Relaxed point defects in Li6HgSi3Te2S8 (C2)

Each is one defect in a periodic cell, named by the atoms that it adds and removes. Nearby atoms may have rearranged, and its site needn't be the most stable one. Unless it was free, the lattice is the bulk crystal's, which may come from another functional.

One interstitial Te atom (Hg3Li18S24Si9Te7, charge -1, atomic moments summing to 0.6 μB), loosely relaxed in r2SCAN:
61
Lattice="6.1062 -8.6246 0.007 6.1062 8.6246 0.007 -0.0931 0 12.4026" pbc="T T T"
Si 6.112 -3.065 0.025
Si 6.101 8.602 0.052
S 4.403 1.579 0.538
S 10.478 -1.068 0.614
S 4.407 -4.095 0.65
Te 6.691 4.638 0.8
Li 2.809 3.326 1.124
Li 8.691 0.434 1.181
Li 2.853 -2.273 1.26
Te 6.798 -6.967 1.844
Te 6.716 -1.428 1.895
Li 4.673 -5.422 2.63
Li 4.743 0.383 2.576
Li 4.491 6.365 2.685
S 9.026 -4.078 3.205
S 9.038 1.641 3.196
S 2.973 -1.024 3.358
Te 6.714 4.791 3.576
Si 7.343 -3.012 3.832
Si 1.252 0.109 3.812
Si 7.544 2.587 4.299
S 5.603 7.773 4.344
S 5.593 -4.073 4.373
S 5.736 1.457 4.462
Li 3.759 2.895 4.785
Li 3.354 -3.016 4.949
Li 9.687 0.162 4.995
S 8.013 -1.703 5.39
S 1.89 1.415 5.378
S 8.425 3.52 5.978
Hg 5.931 -0.437 6.189
Hg 5.99 -5.908 6.275
Hg 6.221 5.415 6.373
S 4.019 3.934 6.897
S 3.981 -1.804 7.04
S 10.24 1.141 7.167
Li 2.252 -0.049 7.311
Li 8.478 -2.963 7.443
S 6.393 -4.125 8.143
S 6.286 1.354 8.085
Li 8.417 2.541 8.061
S 6.51 7.294 8.192
Si 4.559 2.545 8.396
Si 4.633 -3.056 8.647
Si 10.877 -0.224 8.656
S 2.869 1.488 9.034
S 9.208 -1.384 9.162
S 2.985 -4.144 9.327
Li 7.429 -5.47 9.844
Li 7.397 0.051 9.768
Li 7.379 6.03 10.037
Te 5.226 4.114 10.232
Te 5.332 -7.157 10.518
Te 5.313 -1.478 10.546
Li 3.297 0.431 11.114
Li 9.519 -2.508 11.271
Li 9.328 3.234 11.369
S 7.682 1.452 11.641
S 7.73 -4.087 11.788
S 1.623 -1.057 11.859
Si 5.958 2.542 12.101

One interstitial Hg atom (Hg4Li18S24Si9Te6, charge +2), loosely relaxed in r2SCAN:
61
Lattice="6.1062 -8.6246 0.007 6.1062 8.6246 0.007 -0.0931 0 12.4026" pbc="T T T"
Si 6.106 2.761 0.014
S 4.358 -4.123 0.524
S 10.452 -1.209 0.548
S 4.38 1.598 0.58
Li 2.606 -2.634 1.225
Li 2.58 0.151 1.233
Li 8.778 0.439 1.268
Hg 2.522 3.292 1.34
Te 6.73 -1.421 1.876
Te 6.628 4.358 1.924
Te 6.446 -7.128 1.957
Li 4.44 -5.23 2.62
Li 4.671 6.206 2.561
Li 4.868 0.384 2.71
S 2.927 -1.083 3.197
S 9.014 1.697 3.316
S 9.107 -3.963 3.417
Si 7.312 -2.901 3.871
Si 1.217 -0.051 3.905
Si 7.356 2.826 3.883
S 5.638 -4.087 4.325
S 5.637 1.73 4.436
S 5.648 7.412 4.38
Li 3.69 -2.752 4.924
Li 9.749 0.084 4.966
Li 3.663 2.966 5.039
S 7.959 -1.563 5.384
S 1.865 1.317 5.38
S 8.024 4.214 5.365
Hg 6.048 -5.832 6.295
Hg 6.067 -0.077 6.309
Hg 6.143 5.643 6.328
S 4.131 -1.587 7.008
S 10.24 1.278 7.015
S 4.16 4.21 7.047
Li 8.466 -2.783 7.437
Li 2.365 0.066 7.428
Li 8.488 2.965 7.42
S 6.48 -4.044 8.087
S 6.501 1.725 8.119
S 6.496 7.456 8.136
Si 4.722 -2.946 8.551
Si 10.835 -0.067 8.563
Si 4.752 2.834 8.564
S 3.052 1.719 9.042
S 3.039 -4.053 9.089
S 9.146 -1.168 9.087
Li 7.451 -5.409 9.795
Li 7.479 0.389 9.843
Li 7.472 6.11 9.882
Te 5.361 -7.106 10.492
Te 5.411 -1.393 10.486
Te 5.366 4.366 10.559
Li 3.369 0.415 10.964
Li 9.399 -2.402 11.113
Li 9.345 3.275 11.121
S 7.676 -4.017 11.746
S 1.619 -1.113 11.883
S 7.671 1.645 11.874
Si 12.016 -0.12 12.349
Si 5.932 -2.997 12.391

One interstitial Hg atom (Hg4Li18S24Si9Te6, charge +1, atomic moments summing to 0.6 μB), loosely relaxed in r2SCAN:
61
Lattice="6.1062 -8.6246 0.007 6.1062 8.6246 0.007 -0.0931 0 12.4026" pbc="T T T"
S 4.732 1.183 0.401
S 4.312 -4.034 0.547
S 10.438 -1.244 0.534
Li 2.633 0.308 1.189
Li 2.528 -2.592 1.257
Li 8.813 0.433 1.268
Hg 2.89 3.271 1.335
Te 6.432 -7.116 1.932
Te 6.766 -1.426 1.913
Te 6.586 4.28 1.901
Li 4.612 6.154 2.55
Li 4.452 -5.235 2.591
Li 4.9 0.358 2.713
S 2.894 -1.039 3.162
S 9.01 1.702 3.329
S 9.114 -3.916 3.603
Si 7.324 -2.884 3.932
Si 1.164 -0.018 3.853
Si 7.338 2.821 3.888
S 5.601 -4.048 4.325
S 5.621 7.397 4.338
S 5.607 1.742 4.443
Li 3.648 -2.71 4.894
Li 9.726 0.06 4.97
Li 3.615 2.94 5.083
S 1.803 1.311 5.376
S 8.006 4.219 5.363
S 7.899 -1.507 5.452
Hg 5.98 -5.809 6.239
Hg 6.108 5.668 6.288
Hg 6.032 -0.035 6.351
S 4.089 -1.571 6.999
S 10.215 1.265 7.024
S 4.159 4.221 7.068
Li 8.447 -2.784 7.446
Li 2.327 0.081 7.417
Li 8.469 2.971 7.426
S 6.45 -4.052 8.065
S 6.482 7.446 8.145
S 6.49 1.737 8.162
Si 4.709 -2.931 8.535
Si 10.828 -0.068 8.578
Si 4.736 2.846 8.586
S 3.014 1.747 9.026
S 3.02 -4.034 9.078
S 9.153 -1.189 9.111
Li 7.427 -5.366 9.807
Li 7.496 0.373 9.884
Li 7.442 6.105 9.917
Te 5.377 -1.376 10.447
Te 5.382 -7.118 10.486
Te 5.357 4.306 10.605
Li 3.333 0.384 10.894
Li 9.36 -2.461 11.131
Li 9.468 3.364 11.101
S 7.612 -4.018 11.759
S 7.905 1.71 11.821
S 1.602 -1.096 11.91
Si 5.922 -2.963 12.392
Si 11.994 -0.111 12.384
Si 6.124 2.618 12.375

One interstitial Si atom (Hg3Li18S24Si10Te6, charge +4), loosely relaxed in r2SCAN:
61
Lattice="6.1062 -8.6246 0.007 6.1062 8.6246 0.007 -0.0931 0 12.4026" pbc="T T T"
Si 6.109 2.69 0.008
Si 6.108 8.362 0.01
S 4.391 -4.124 0.547
S 4.402 1.656 0.59
S 10.53 -1.284 0.674
Li 2.746 -2.482 1.135
Li 8.837 0.365 1.121
Li 2.77 3.29 1.213
Te 6.767 -7.162 1.817
Te 6.77 -1.385 1.821
Te 6.77 4.333 1.879
Li 4.575 -5.601 2.371
Li 4.734 0.359 2.524
Li 4.565 5.848 2.489
S 2.989 -1.195 3.196
S 9.045 1.533 3.214
S 9 -4.195 3.345
Si 1.327 -0.088 3.632
Si 7.371 -2.94 3.696
Si 7.395 2.691 3.704
S 5.551 -4.083 3.998
S 5.634 1.674 4.34
S 5.706 7.412 4.47
Li 9.422 -0.11 4.795
Li 3.65 -2.75 4.857
Li 3.633 2.917 5.01
S 8.153 4.037 5.259
S 7.867 -1.759 5.415
S 1.597 1.102 5.483
Hg 6.061 -4.643 6.207
Hg 6.058 -0.088 6.209
Hg 6.06 4.545 6.21
Si 6.059 8.58 6.21
S 10.518 1.096 6.937
S 4.25 -1.762 7
S 3.964 4.035 7.156
Li 8.488 2.916 7.403
Li 8.47 -2.751 7.557
Li 2.7 -0.11 7.623
S 6.413 7.41 7.949
S 6.486 1.675 8.076
S 6.569 -4.084 8.416
Si 4.75 -2.941 8.719
Si 4.724 2.692 8.711
Si 10.79 -0.093 8.787
S 3.122 -4.197 9.07
S 9.13 -1.202 9.225
S 3.074 1.535 9.203
Li 7.387 0.356 9.889
Li 7.56 5.849 9.927
Li 7.545 -5.6 10.044
Te 5.355 4.331 10.536
Te 5.358 -7.164 10.603
Te 5.348 -1.384 10.591
Li 9.353 3.29 11.201
Li 9.378 -2.484 11.286
Li 3.282 0.364 11.294
S 1.59 -1.287 11.746
S 7.721 1.655 11.821
S 7.729 -4.125 11.868
Si 6.013 -3.078 12.407

One interstitial Si atom (Hg3Li18S24Si10Te6, charge +3, atomic moments summing to 0.6 μB), loosely relaxed in r2SCAN:
61
Lattice="6.1062 -8.6246 0.007 6.1062 8.6246 0.007 -0.0931 0 12.4026" pbc="T T T"
Si 6.112 2.688 0.009
Si 6.111 8.373 0.009
S 4.4 -4.133 0.577
S 4.415 1.647 0.622
S 10.553 -1.305 0.676
Li 8.829 0.316 1.053
Li 2.72 -2.501 1.152
Li 2.803 3.313 1.178
Te 6.789 -7.125 1.787
Te 6.785 -1.4 1.811
Te 6.792 4.291 1.91
Li 4.562 -5.633 2.408
Li 4.747 0.321 2.534
Li 4.639 5.879 2.544
S 9.049 1.426 3.126
S 2.966 -1.188 3.211
S 9.036 -4.182 3.3
Si 1.335 -0.019 3.629
Si 7.407 -2.943 3.693
Si 7.468 2.638 3.741
S 5.585 -4.079 3.985
S 5.682 1.612 4.314
S 5.683 7.535 4.434
Li 3.587 -2.835 4.839
Li 9.393 -0.065 4.848
Li 3.85 3.016 4.97
S 8.282 3.882 5.255
S 7.888 -1.786 5.429
S 1.61 1.167 5.477
Si 6.062 -8.588 6.205
Hg 6.054 -4.628 6.207
Hg 6.057 -0.107 6.209
Hg 6.03 4.955 6.171
S 10.511 1.16 6.938
S 4.225 -1.785 6.987
S 3.824 3.867 7.174
Li 8.254 3.025 7.452
Li 8.528 -2.839 7.575
Li 2.725 -0.061 7.573
S 6.44 7.52 7.968
S 6.437 1.608 8.108
S 6.529 -4.081 8.428
Si 4.711 -2.943 8.722
Si 4.651 2.631 8.685
Si 10.79 -0.034 8.779
S 3.084 -4.183 9.12
S 9.158 -1.198 9.204
S 3.071 1.42 9.305
Li 7.383 0.318 9.885
Li 7.484 5.879 9.875
Li 7.559 -5.631 10.004
Te 5.333 4.288 10.509
Te 5.339 -7.142 10.623
Te 5.338 -1.4 10.601
Li 9.329 3.307 11.236
Li 9.411 -2.5 11.268
Li 3.297 0.311 11.375
S 1.573 -1.311 11.745
S 7.728 -4.13 11.834
S 7.715 1.645 11.798
Si 6.017 -3.089 12.407

S in place of one Li atom (Hg3Li17S25Si9Te6, charge +1), loosely relaxed in r2SCAN:
60
Lattice="6.1062 -8.6246 0.007 6.1062 8.6246 0.007 -0.0931 0 12.4026" pbc="T T T"
S 10.557 -1.391 0.527
S 4.389 1.578 0.513
S 4.458 -3.728 0.735
Li 9.155 0.524 1.198
Li 2.681 3.19 1.256
Li 2.478 -2.402 1.402
Te 6.771 -7.41 1.808
Te 6.945 -1.192 1.773
Te 6.723 4.227 1.911
S 5.253 -4.742 2.403
Li 4.644 0.276 2.503
Li 4.681 5.998 2.544
S 8.99 -4.077 3.274
S 2.954 -1.234 3.406
S 8.962 1.495 3.384
Si 7.468 -2.746 3.731
Si 1.205 -0.177 3.843
Si 7.326 2.643 3.851
S 5.542 -3.701 4.151
S 5.497 1.627 4.296
S 5.6 7.314 4.346
Li 3.371 -2.887 5.029
Li 9.741 -0.018 5.011
Li 3.554 2.933 4.951
S 7.923 -1.599 5.438
S 1.796 1.245 5.36
S 7.912 3.988 5.428
Hg 5.931 -0.084 6.142
Hg 6.031 5.527 6.225
Hg 6.085 -6.208 6.584
S 4.1 -1.729 7.019
S 4.093 4.055 7.026
S 10.129 1.117 7.126
Li 8.495 -2.883 7.427
Li 2.353 -0.036 7.428
Li 8.396 2.846 7.51
S 6.49 -4.16 7.997
S 6.419 1.561 8.099
S 6.45 7.329 8.085
Si 4.739 -3.064 8.55
Si 10.802 -0.235 8.646
Si 4.7 2.708 8.575
S 3.001 1.599 9.09
S 3.129 -4.224 9.179
S 9.132 -1.356 9.179
Li 7.439 -5.453 9.829
Li 7.52 0.313 9.842
Li 7.47 5.94 9.773
Te 5.411 -1.425 10.428
Te 5.425 -7.3 10.547
Te 5.41 4.235 10.506
Li 3.266 0.338 11.136
Li 9.456 -2.641 11.177
Li 9.475 3.203 11.288
S 1.702 -1.435 11.76
S 7.769 1.599 11.84
S 7.69 -4.18 11.854
Si 6.201 -2.842 12.363
Si 6.031 2.629 12.399
Si 6.094 8.231 12.351

S in place of one Li atom (Hg3Li17S25Si9Te6, charge +3), loosely relaxed in r2SCAN:
60
Lattice="6.1062 -8.6246 0.007 6.1062 8.6246 0.007 -0.0931 0 12.4026" pbc="T T T"
S 4.466 1.519 0.516
S 4.617 -4.091 0.647
S 10.51 -1.194 0.651
Li 3.116 3.419 1.085
Li 8.887 0.474 1.29
Li 2.543 -2.449 1.37
Te 6.998 -7.127 1.802
Te 6.806 -1.33 1.804
Te 6.784 4.211 1.892
S 5.097 -5.254 2.352
Li 4.679 0.372 2.562
Li 4.836 6.085 2.574
S 9.162 -4.091 3.196
S 2.865 -1.043 3.286
S 8.95 1.446 3.459
Si 7.522 -2.919 3.619
Si 7.341 2.678 3.89
S 5.692 -4.186 4.013
Si 1.167 -0.068 4.012
S 5.536 1.656 4.342
S 5.599 7.412 4.409
Li 3.484 -2.839 4.87
Li 3.619 2.985 4.981
Li 9.591 -0.177 5.067
S 7.729 -1.796 5.366
S 1.784 1.355 5.449
S 7.981 4.074 5.392
Hg 5.852 -0.075 6.204
Hg 6.157 5.528 6.383
Hg 5.95 -6.238 6.65
S 4.044 -1.729 6.971
S 4.147 4.096 7.044
S 10.034 1.064 7.102
Li 8.467 -2.932 7.427
Li 2.343 -0.01 7.458
Li 8.359 2.85 7.477
S 6.407 -4.165 7.978
S 6.425 1.551 8.123
S 6.439 7.374 8.144
Si 4.651 -3.084 8.507
Si 10.735 -0.245 8.639
Si 4.72 2.729 8.58
S 2.99 -4.17 9.126
S 3.01 1.634 9.078
S 9.102 -1.397 9.192
Li 7.453 -5.428 9.758
Li 7.444 0.228 9.856
Li 7.477 6.092 9.914
Te 5.359 -7.194 10.473
Te 5.281 -1.537 10.499
Te 5.445 4.259 10.534
Li 3.277 0.463 11.109
Li 9.359 3.137 11.125
Li 9.559 -2.525 11.225
S 7.84 -4.177 11.77
S 7.78 1.521 11.834
S 1.64 -1.13 11.95
Si 6.283 -2.961 12.322
Si 5.939 8.46 12.33
Si 6.08 2.601 12.371

S in place of one Li atom (Hg3Li17S25Si9Te6, charge -1), loosely relaxed in r2SCAN:
60
Lattice="6.1062 -8.6246 0.007 6.1062 8.6246 0.007 -0.0931 0 12.4026" pbc="T T T"
Si 6.1 -3.001 0.036
Si 6.031 8.39 0.055
S 5.283 1.166 0.216
S 4.356 -4.036 0.576
S 10.373 -1.221 0.58
S 3.359 1.654 0.909
Li 8.723 0.423 1.247
Li 2.681 -2.459 1.312
Te 6.612 -7.189 1.914
Te 6.686 4.336 1.898
Te 6.63 -1.395 1.995
Li 4.584 -5.38 2.542
Li 4.474 6.001 2.509
Li 4.406 0.368 2.588
S 8.939 -4.145 3.322
S 9.003 1.661 3.317
S 2.837 -1.273 3.394
Si 1.151 -0.127 3.839
Si 7.312 2.768 3.84
Si 7.329 -2.997 3.865
S 5.57 1.651 4.312
S 5.512 7.356 4.291
S 5.549 -4.091 4.353
Li 3.535 2.887 4.925
Li 3.568 -2.867 5.028
Li 9.672 0.021 4.981
S 7.93 -1.643 5.438
S 1.774 1.206 5.405
S 7.901 4.092 5.416
Hg 6.004 -5.845 6.189
Hg 6.049 -0.095 6.192
Hg 5.949 5.619 6.161
S 4.143 -1.614 7.022
S 4.103 4.07 7.033
S 10.225 1.222 7.055
Li 8.465 -2.845 7.479
Li 2.36 0.044 7.47
Li 8.455 2.885 7.47
S 6.484 -4.123 8.114
S 6.479 1.63 8.128
S 6.47 7.373 8.054
Si 4.765 -2.96 8.571
Si 10.863 -0.116 8.601
Si 4.748 2.758 8.602
S 3.063 -4.079 9.057
S 3.058 1.664 9.149
S 9.182 -1.232 9.158
Li 7.473 6.085 9.818
Li 7.542 -5.324 9.947
Li 7.487 0.343 9.931
Te 5.542 -7.217 10.507
Te 5.336 -1.403 10.499
Te 5.419 4.354 10.504
Li 3.667 -5.225 11.043
Li 9.353 -2.537 11.224
Li 3.047 0.431 11.294
S 8.17 1.831 11.728
S 1.484 -1.385 11.896
S 7.683 -4.088 11.961
Si 6.422 2.817 12.269

S in place of one Li atom (Hg3Li17S25Si9Te6, charge +2, atomic moments summing to 0.6 μB), loosely relaxed in r2SCAN:
60
Lattice="6.1062 -8.6246 0.007 6.1062 8.6246 0.007 -0.0931 0 12.4026" pbc="T T T"
S 4.443 1.54 0.499
S 10.542 -1.279 0.614
S 4.475 -3.809 0.682
Li 9.018 0.509 1.235
Li 2.947 3.333 1.151
Li 2.492 -2.412 1.4
Te 7.001 -7.301 1.807
Te 6.901 -1.242 1.777
Te 6.756 4.21 1.904
S 5.01 -4.939 2.36
Li 4.667 0.309 2.524
Li 4.759 6.031 2.57
S 9.067 -4.089 3.229
S 2.934 -1.17 3.374
S 8.954 1.433 3.431
Si 7.48 -2.838 3.662
Si 1.205 -0.143 3.947
Si 7.339 2.64 3.869
S 5.576 -3.916 4.053
S 5.509 1.64 4.31
S 5.604 7.358 4.38
Li 3.444 -2.894 4.961
Li 3.585 2.965 4.97
Li 9.662 -0.116 5.064
S 7.811 -1.705 5.397
S 1.803 1.291 5.414
S 7.942 4.015 5.41
Hg 5.879 -0.087 6.157
Hg 6.091 5.528 6.297
Hg 6.019 -6.243 6.614
S 4.066 -1.731 6.992
S 4.116 4.083 7.037
S 10.08 1.087 7.132
Li 8.474 -2.901 7.435
Li 2.352 -0.023 7.455
Li 8.375 2.849 7.503
S 6.446 -4.165 7.976
S 6.413 1.557 8.099
S 6.448 7.35 8.115
Si 4.7 -3.072 8.526
Si 4.706 2.721 8.577
Si 10.777 -0.242 8.658
S 2.999 1.625 9.088
S 3.072 -4.2 9.163
S 9.126 -1.38 9.202
Li 7.444 -5.426 9.787
Li 7.496 0.283 9.833
Li 7.472 6.002 9.831
Te 5.367 -1.467 10.436
Te 5.406 -7.245 10.526
Te 5.42 4.253 10.518
Li 3.281 0.376 11.108
Li 9.496 -2.581 11.23
Li 9.44 3.188 11.22
S 7.729 -4.184 11.824
S 1.672 -1.313 11.837
S 7.79 1.572 11.822
Si 6.227 -2.873 12.336
Si 6.032 8.336 12.344
Si 6.068 2.618 12.377

S in place of one Hg atom (Hg2Li18S25Si9Te6, charge +4), loosely relaxed in r2SCAN:
60
Lattice="6.1062 -8.6246 0.007 6.1062 8.6246 0.007 -0.0931 0 12.4026" pbc="T T T"
Si 6.1 -3.297 0.021
Si 6.114 8.384 0.016
S 4.453 1.358 0.449
S 4.299 -4.185 0.47
S 10.488 -1.283 0.53
Li 9.172 0.584 1.23
Li 2.601 -2.522 1.337
Li 2.807 3.072 1.265
Te 6.666 4.187 1.847
Te 6.619 -7.169 1.889
Te 6.324 -1.648 2.069
Li 4.679 5.974 2.443
Li 4.51 -5.475 2.536
Li 4.378 0.496 2.605
S 9.131 -4.193 3.365
S 2.825 -1.121 3.382
S 8.986 1.573 3.356
S 5.615 -3.394 3.678
Si 1.009 -0.181 3.756
Si 7.299 2.714 3.815
Si 7.676 -2.917 3.972
S 5.547 1.601 4.319
S 5.491 7.239 4.287
Li 3.398 -2.815 4.911
Li 9.752 -0.022 4.919
Li 3.6 2.844 5.121
S 7.949 4.068 5.337
S 8.034 -1.623 5.548
S 1.516 1.126 5.481
S 6.055 -6.35 6.216
Hg 6.054 -0.034 6.205
Hg 6.063 5.541 6.213
S 4.07 -1.611 6.875
S 10.598 1.121 6.945
S 4.161 4.078 7.067
Li 8.512 2.836 7.289
Li 8.707 -2.813 7.517
Li 2.345 -0.021 7.498
S 6.553 1.606 8.091
S 6.622 7.228 8.145
Si 4.429 -2.901 8.451
Si 4.803 2.724 8.589
Si 11.108 -0.184 8.671
S 6.486 -3.357 8.778
S 2.973 -4.184 9.04
S 9.289 -1.12 9.045
S 3.106 1.594 9.041
Li 7.708 0.481 9.801
Li 7.61 -5.455 9.895
Li 7.423 5.964 9.999
Te 5.749 -1.625 10.389
Te 5.522 -7.176 10.539
Te 5.416 4.198 10.567
Li 9.497 -2.496 11.101
Li 2.947 0.57 11.148
Li 9.38 3.109 11.102
S 1.646 -1.287 11.904
S 7.759 1.455 11.9
S 7.815 -4.168 11.961
Si 6.035 2.53 12.389

S in place of one Hg atom (Hg2Li18S25Si9Te6, charge +3, atomic moments summing to 0.6 μB), loosely relaxed in r2SCAN:
60
Lattice="6.1062 -8.6246 0.007 6.1062 8.6246 0.007 -0.0931 0 12.4026" pbc="T T T"
Si 6.076 2.598 0.039
S 4.292 -4.198 0.465
S 10.454 -1.286 0.523
S 4.334 1.564 0.558
Li 9.147 0.604 1.233
Li 2.661 3.198 1.247
Li 2.638 -2.523 1.313
Te 6.599 -7.188 1.897
Te 6.703 4.234 1.892
Te 6.338 -1.629 2.009
Li 4.679 5.981 2.442
Li 4.536 -5.433 2.536
Li 4.441 0.509 2.627
S 9.113 -4.169 3.353
S 2.861 -1.128 3.37
S 9.021 1.616 3.357
S 5.629 -3.347 3.653
Si 1.042 -0.2 3.751
Si 7.328 2.739 3.852
Si 7.682 -2.857 3.96
S 5.527 7.222 4.291
S 5.592 1.613 4.367
Li 9.792 -0.009 4.888
Li 3.471 -2.766 4.979
Li 3.636 2.874 5.114
S 7.997 4.09 5.369
S 8.053 -1.553 5.508
S 1.554 1.086 5.49
S 6.075 -6.387 6.166
Hg 5.955 -0.06 6.293
Hg 6.095 5.53 6.259
S 10.619 1.109 6.93
S 4.13 -1.666 6.984
S 4.18 4.086 7.087
Li 8.565 2.866 7.352
Li 8.585 -2.868 7.484
Li 2.425 -0.062 7.565
S 6.584 1.638 8.116
S 6.531 -3.932 8.239
S 6.621 7.24 8.167
Si 4.677 -3.012 8.545
Si 4.828 2.737 8.619
Si 11.076 -0.2 8.676
S 9.245 -1.128 9.002
S 3.056 -4.192 9.054
S 3.141 1.601 9.097
Li 7.551 -5.453 9.833
Li 7.544 0.346 9.863
Li 7.535 5.956 9.979
Te 5.462 -7.18 10.539
Te 5.446 -1.486 10.468
Te 5.441 4.252 10.575
Li 9.429 -2.489 11.059
Li 9.289 3.106 11.097
Li 3.163 0.44 11.178
S 7.742 -4.123 11.87
S 1.622 -1.277 11.913
S 7.654 1.436 11.947
Si 5.934 -3.225 12.288
Si 5.989 8.386 12.403

S in place of one Hg atom (Hg2Li18S25Si9Te6, charge +1, atomic moments summing to 0.6 μB), loosely relaxed in r2SCAN:
60
Lattice="6.1062 -8.6246 0.007 6.1062 8.6246 0.007 -0.0931 0 12.4026" pbc="T T T"
Si 6.108 -3.087 0.011
Si 6.107 8.396 0.012
S 10.475 -1.274 0.507
S 4.393 -4.142 0.565
S 4.393 1.615 0.561
Li 8.855 0.414 1.228
Li 2.747 -2.503 1.329
Li 2.689 3.237 1.252
Te 6.636 -7.201 1.917
Te 6.719 -1.411 1.877
Te 6.707 4.311 1.883
Li 4.569 5.966 2.445
Li 4.604 -5.371 2.632
Li 4.647 0.353 2.554
S 9.005 -4.136 3.318
S 9.008 1.648 3.297
S 2.916 -1.151 3.399
Si 1.088 -0.228 3.747
Si 7.354 -2.952 3.83
Si 7.318 2.758 3.828
S 5.616 -3.986 4.311
S 5.576 1.651 4.343
S 5.534 7.221 4.257
Li 9.706 -0.053 4.802
Li 3.639 -2.828 5.015
Li 3.587 2.937 5.01
S 7.981 -1.599 5.369
S 7.981 4.104 5.36
S 1.572 1.042 5.496
S 6.042 -6.502 6.21
Hg 6.056 -0.141 6.204
Hg 6.063 5.528 6.217
S 10.526 1.026 6.934
S 4.123 -1.598 7.042
S 4.135 4.101 7.053
Li 8.48 -2.829 7.389
Li 8.517 2.928 7.398
Li 2.401 -0.044 7.613
S 6.499 -3.977 8.114
S 6.533 1.643 8.074
S 6.582 7.223 8.17
Si 4.746 -2.953 8.575
Si 4.795 2.757 8.586
Si 11.021 -0.236 8.683
S 9.199 -1.172 9.026
S 3.102 -4.141 9.09
S 3.105 1.65 9.123
Li 7.498 -5.384 9.789
Li 7.477 0.349 9.861
Li 7.556 5.974 9.983
Te 5.467 -7.205 10.513
Te 5.408 -1.426 10.53
Te 5.417 4.309 10.528
Li 9.378 -2.514 11.098
Li 3.265 0.415 11.185
Li 9.427 3.242 11.16
S 7.722 -4.149 11.848
S 7.738 1.62 11.846
S 1.652 -1.263 11.919
Si 6.019 2.67 12.407

S in place of one Si atom (Hg3Li18S25Si8Te6, charge +2), loosely relaxed in r2SCAN:
60
Lattice="6.1062 -8.6246 0.007 6.1062 8.6246 0.007 -0.0931 0 12.4026" pbc="T T T"
Si 5.811 2.543 0.19
S 10.534 -1.359 0.498
S 4.546 -3.839 0.666
S 3.995 1.699 0.675
Li 2.644 -2.443 1.203
Li 8.49 -5.242 1.293
Li 9.392 0.568 1.303
Te 6.841 -0.862 1.407
Te 6.592 -7.243 1.89
Te 6.674 4.223 1.894
Li 4.66 6.095 2.537
Li 4.722 -5.285 2.575
Li 4.537 0.345 2.554
S 2.908 -1.26 3.251
S 8.962 -4.026 3.397
S 9.15 1.741 3.356
Si 1.224 -0.154 3.812
S 7.303 -2.933 3.878
Si 7.384 2.744 3.87
S 5.664 1.577 4.309
S 5.617 7.338 4.337
S 5.781 -4.15 4.464
Li 3.605 -2.899 4.845
Li 9.757 0 4.924
Li 3.681 2.848 5.024
S 1.89 1.182 5.355
S 7.98 4.098 5.402
S 7.958 -1.757 5.475
Hg 5.96 -0.157 6.221
Hg 6.103 5.616 6.259
Hg 6.18 -6.112 6.468
S 4.096 -1.746 6.888
S 10.212 1.152 7.02
S 4.219 4.051 7.063
Li 2.395 -0.039 7.426
Li 8.466 2.834 7.422
Li 8.521 -3.022 7.52
S 6.48 -4.192 8.103
S 6.515 1.536 8.087
S 6.491 7.378 8.121
Si 4.721 -3.05 8.463
Si 10.828 -0.168 8.58
Si 4.776 2.661 8.581
S 3.057 -4.164 9.055
S 9.182 -1.334 9.1
S 3.047 1.613 9.087
Li 7.5 0.181 9.812
Li 7.526 6.062 9.825
Li 7.447 -5.473 9.929
Te 5.305 -1.396 10.287
Te 5.322 -7.23 10.543
Te 5.605 4.079 10.577
Li 9.607 -2.628 11.069
Li 3.6 -5.057 11.184
Li 3.249 0.391 11.151
S 7.744 -3.983 11.794
S 1.64 -1.263 11.789
Si 6.07 -2.816 12.202
S 7.24 0.992 12.242
Si 6.023 8.371 12.37

S in place of one Si atom (Hg3Li18S25Si8Te6, charge +1, atomic moments summing to 0.6 μB), loosely relaxed in r2SCAN:
60
Lattice="6.1062 -8.6246 0.007 6.1062 8.6246 0.007 -0.0931 0 12.4026" pbc="T T T"
Si 6.037 2.684 0.011
S 10.522 -1.278 0.543
S 4.282 1.684 0.544
S 4.402 -4.076 0.581
Li 2.665 -2.508 1.23
Li 8.988 0.47 1.213
Li 2.622 3.299 1.261
Te 6.698 -1.166 1.513
Te 6.707 -7.214 1.889
Te 6.637 4.305 1.923
Li 4.719 -5.383 2.542
Li 4.599 0.319 2.477
Li 4.641 6.151 2.558
S 2.95 -1.251 3.272
S 9.111 1.69 3.3
S 9.031 -4.038 3.427
Si 1.265 -0.142 3.822
Si 7.384 2.75 3.826
S 7.357 -2.971 3.938
S 5.666 1.571 4.276
S 5.645 7.367 4.343
S 5.805 -4.186 4.458
Li 3.636 -2.893 4.882
Li 9.76 0.015 4.925
Li 3.699 2.821 5.015
S 1.916 1.181 5.387
S 7.987 4.087 5.383
S 7.963 -1.747 5.52
Hg 5.924 -0.097 6.237
Hg 6.103 5.607 6.248
Hg 6.181 -6.115 6.483
S 4.122 -1.74 6.95
S 10.212 1.152 7.037
S 4.182 4.071 7.015
Li 8.468 2.857 7.433
Li 2.393 -0.052 7.455
Li 8.518 -2.997 7.563
S 6.483 -4.191 8.118
S 6.495 1.598 8.104
S 6.478 7.363 8.121
Si 4.724 -3.057 8.534
Si 10.828 -0.167 8.612
Si 4.756 2.729 8.577
S 3.045 -4.164 9.083
S 9.137 -1.279 9.121
S 3.057 1.619 9.078
Li 7.465 -5.495 9.906
Li 7.468 0.29 9.872
Li 7.487 6.035 9.861
Te 5.349 -1.446 10.397
Te 5.364 -7.199 10.525
Te 5.388 4.308 10.499
Li 3.3 0.378 11.137
Li 9.399 -2.528 11.171
Li 9.379 3.265 11.207
S 7.705 -4.129 11.838
S 1.649 -1.259 11.82
S 7.654 1.602 11.877
Si 5.991 -3.024 12.302
Si 6.035 8.405 12.378
